Relaxed structures: AgMnO2

Biaxial strain was applied to AgMnO2 in the (100) plane. Positive strain is tensile. The atoms and the rest of the lattice relaxed, so that the only stress is the imposed one.

AgMnO2 (C2/m), spin-polarized, not the ground state, relaxed in HISS:
{"group": "C2/m", "cell": {"a": 5.652, "b": 2.89, "c": 6.339, "beta": 103.52}, "sites": [["Ag", "2a", 0, 0, 0], ["Mn", "2d", 0, 0.5, 0.5], ["O", "4i", 0.0904, 0, 0.3365]]}

AgMnO2 (C2/m), -2% biaxial strain in the (100) plane, spin-polarized, not the ground state, relaxed in r2SCAN:
{"group": "C2/m", "cell": {"a": 5.625, "b": 2.838, "c": 6.22, "beta": 97.76}, "sites": [["Ag", "2a", 0, 0, 0], ["Mn", "2d", 0, 0.5, 0.5], ["O", "4i", 0.1139, 0, 0.3337]]}

AgMnO2 (C2/m), -2% biaxial strain in the (100) plane, spin-polarized, not the ground state, relaxed in PBEsol:
{"group": "C2/m", "cell": {"a": 5.554, "b": 2.822, "c": 6.201, "beta": 98.57}, "sites": [["Ag", "2a", 0, 0, 0], ["Mn", "2d", 0, 0.5, 0.5], ["O", "4i", 0.1137, 0, 0.334]]}

AgMnO2 (C2/m), -2% biaxial strain in the (100) plane, spin-polarized, not the ground state, relaxed in HSE06:
{"group": "C2/m", "cell": {"a": 5.725, "b": 2.84, "c": 6.215, "beta": 98.71}, "sites": [["Ag", "2a", 0, 0, 0], ["Mn", "2d", 0, 0.5, 0.5], ["O", "4i", 0.1077, 0, 0.3348]]}

AgMnO2 (C2/m), -2% biaxial strain in the (100) plane, spin-polarized, not the ground state, relaxed in HISS:
{"group": "C2/m", "cell": {"a": 5.7, "b": 2.833, "c": 6.209, "beta": 99.41}, "sites": [["Ag", "2a", 0, 0, 0], ["Mn", "2d", 0, 0.5, 0.5], ["O", "4i", 0.1053, 0, 0.3351]]}

AgMnO2 (C2/m), -1% biaxial strain in the (100) plane, spin-polarized, not the ground state, relaxed in r2SCAN:
{"group": "C2/m", "cell": {"a": 5.6, "b": 2.867, "c": 6.28, "beta": 99.69}, "sites": [["Ag", "2a", 0, 0, 0], ["Mn", "2d", 0, 0.5, 0.5], ["O", "4i", 0.1072, 0, 0.3349]]}

AgMnO2 (C2/m), -1% biaxial strain in the (100) plane, spin-polarized, not the ground state, relaxed in PBEsol:
{"group": "C2/m", "cell": {"a": 5.518, "b": 2.851, "c": 6.263, "beta": 100.37}, "sites": [["Ag", "2a", 0, 0, 0], ["Mn", "2d", 0, 0.5, 0.5], ["O", "4i", 0.1075, 0, 0.3352]]}

AgMnO2 (C2/m), -1% biaxial strain in the (100) plane, spin-polarized, not the ground state, relaxed in HSE06:
{"group": "C2/m", "cell": {"a": 5.699, "b": 2.869, "c": 6.278, "beta": 100.7}, "sites": [["Ag", "2a", 0, 0, 0], ["Mn", "2d", 0, 0.5, 0.5], ["O", "4i", 0.1008, 0, 0.3359]]}

AgMnO2 (C2/m), -1% biaxial strain in the (100) plane, spin-polarized, not the ground state, relaxed in HISS:
{"group": "C2/m", "cell": {"a": 5.677, "b": 2.862, "c": 6.273, "beta": 101.48}, "sites": [["Ag", "2a", 0, 0, 0], ["Mn", "2d", 0, 0.5, 0.5], ["O", "4i", 0.0979, 0, 0.336]]}

AgMnO2 (C2/m), +1% biaxial strain in the (100) plane, spin-polarized, not the ground state, relaxed in r2SCAN:
{"group": "C2/m", "cell": {"a": 5.546, "b": 2.925, "c": 6.407, "beta": 103.59}, "sites": [["Ag", "2a", 0, 0, 0], ["Mn", "2d", 0, 0.5, 0.5], ["O", "4i", 0.0931, 0, 0.3363]]}

AgMnO2 (C2/m), +1% biaxial strain in the (100) plane, spin-polarized, not the ground state, relaxed in PBEsol:
{"group": "C2/m", "cell": {"a": 5.428, "b": 2.908, "c": 6.391, "beta": 103.85}, "sites": [["Ag", "2a", 0, 0, 0], ["Mn", "2d", 0, 0.5, 0.5], ["O", "4i", 0.0982, 0, 0.3373]]}

AgMnO2 (C2/m), +1% biaxial strain in the (100) plane, spin-polarized, not the ground state, relaxed in HSE06:
{"group": "C2/m", "cell": {"a": 5.645, "b": 2.927, "c": 6.408, "beta": 104.54}, "sites": [["Ag", "2a", 0, 0, 0], ["Mn", "2d", 0, 0.5, 0.5], ["O", "4i", 0.0866, 0, 0.3368]]}

AgMnO2 (C2/m), +1% biaxial strain in the (100) plane, spin-polarized, not the ground state, relaxed in HISS:
{"group": "C2/m", "cell": {"a": 5.626, "b": 2.919, "c": 6.407, "beta": 105.5}, "sites": [["Ag", "2a", 0, 0, 0], ["Mn", "2d", 0, 0.5, 0.5], ["O", "4i", 0.0831, 0, 0.3368]]}

AgMnO2 (C2/m), +2% biaxial strain in the (100) plane, spin-polarized, not the ground state, relaxed in r2SCAN:
{"group": "C2/m", "cell": {"a": 5.515, "b": 2.954, "c": 6.473, "beta": 105.44}, "sites": [["Ag", "2a", 0, 0, 0], ["Mn", "2d", 0, 0.5, 0.5], ["O", "4i", 0.0862, 0, 0.3365]]}

AgMnO2 (C2/m), +2% biaxial strain in the (100) plane, spin-polarized, not the ground state, relaxed in PBEsol:
{"group": "C2/m", "cell": {"a": 5.364, "b": 2.937, "c": 6.456, "beta": 105.42}, "sites": [["Ag", "2a", 0, 0, 0], ["Mn", "2d", 0, 0.5, 0.5], ["O", "4i", 0.0963, 0, 0.3385]]}

AgMnO2 (C2/m), +2% biaxial strain in the (100) plane, spin-polarized, not the ground state, relaxed in HSE06:
{"group": "C2/m", "cell": {"a": 5.617, "b": 2.956, "c": 6.476, "beta": 106.34}, "sites": [["Ag", "2a", 0, 0, 0], ["Mn", "2d", 0, 0.5, 0.5], ["O", "4i", 0.0796, 0, 0.3368]]}

AgMnO2 (C2/m), +2% biaxial strain in the (100) plane, spin-polarized, not the ground state, relaxed in HISS:
{"group": "C2/m", "cell": {"a": 5.596, "b": 2.948, "c": 6.476, "beta": 107.24}, "sites": [["Ag", "2a", 0, 0, 0], ["Mn", "2d", 0, 0.5, 0.5], ["O", "4i", 0.0762, 0, 0.3367]]}

AgMnO2 (C2/m), +2% biaxial strain in the (100) plane, other dimensions held, spin-polarized, not the ground state, relaxed in r2SCAN:
{"group": "C2/m", "cell": {"a": 5.578, "b": 2.954, "c": 6.47, "beta": 101.89}, "sites": [["Ag", "2a", 0, 0, 0], ["Mn", "2d", 0, 0.5, 0.5], ["O", "4i", 0.0941, 0, 0.3362]]}

AgMnO2 (C2/m), +2% biaxial strain in the (100) plane, other dimensions held, spin-polarized, not the ground state, relaxed in PBEsol:
{"group": "C2/m", "cell": {"a": 5.482, "b": 2.937, "c": 6.453, "beta": 102.39}, "sites": [["Ag", "2a", 0, 0, 0], ["Mn", "2d", 0, 0.5, 0.5], ["O", "4i", 0.097, 0, 0.3371]]}

AgMnO2 (C2/m), +2% biaxial strain in the (100) plane, other dimensions held, spin-polarized, not the ground state, relaxed in HSE06:
{"group": "C2/m", "cell": {"a": 5.679, "b": 2.956, "c": 6.469, "beta": 102.9}, "sites": [["Ag", "2a", 0, 0, 0], ["Mn", "2d", 0, 0.5, 0.5], ["O", "4i", 0.0872, 0, 0.3367]]}

AgMnO2 (C2/m), +2% biaxial strain in the (100) plane, other dimensions held, spin-polarized, not the ground state, relaxed in HISS:
{"group": "C2/m", "cell": {"a": 5.658, "b": 2.948, "c": 6.466, "beta": 103.77}, "sites": [["Ag", "2a", 0, 0, 0], ["Mn", "2d", 0, 0.5, 0.5], ["O", "4i", 0.0843, 0, 0.3368]]}
